Relaxed structures from a DFT study of the gas-phase reaction MoO2Br2 + Si(OH)2(OSiH3)2 → MoO2(OSi(OH)(OSiH3)2)Br + HBr; second reactant: a molecular model of a geminal silanol, surface modeled: silica

They can include metastable forms and fragments. Learned potentials proposed many of the starting structures.

A free molecule (1 Br, 7 H, 1 Mo, 6 O and 3 Si atoms, singlet), relaxed in ωB97X-D3(BJ):
18
pbc="F F F"
Mo -0.763 -0.257 2.157
Br -2.927 -0.959 2.919
O -0.799 1.362 1.763
O 0.324 -0.439 3.401
O -0.204 -1.239 0.695
Si 0.284 -0.895 -0.85
O 0.004 -2.177 -1.802
H 0.558 -2.956 -1.701
O 1.855 -0.53 -0.795
Si 2.792 0.591 -0.028
H 2.771 1.865 -0.787
H 2.261 0.816 1.341
H 4.171 0.059 0.042
O -0.579 0.354 -1.388
Si -2.1 0.972 -1.269
H -2.829 0.714 -2.534
H -2.011 2.425 -1.013
H -2.809 0.295 -0.15

The reactants' complex (2 Br, 8 H, 1 Mo, 6 O and 3 Si atoms, singlet), relaxed in ωB97X-D3(BJ):
20
pbc="F F F"
Mo 2.598 1.055 -1.581
Br 2.411 3.42 -1.033
Br 1.297 -0.045 -3.289
O 4.059 1.115 -2.354
O 2.882 0.082 -0.258
O 0.379 1.205 -0.59
H 0.151 2.12 -0.385
Si -0.097 0.059 0.53
O 0.829 0.101 1.863
H 1.763 -0.104 1.741
O -1.598 0.44 0.984
Si -2.449 0.442 2.4
H -1.976 1.548 3.266
H -3.875 0.645 2.053
H -2.275 -0.856 3.096
O 0.003 -1.347 -0.238
Si -0.839 -2.262 -1.32
H -1.732 -3.177 -0.566
H 0.127 -3.049 -2.118
H -1.657 -1.393 -2.2
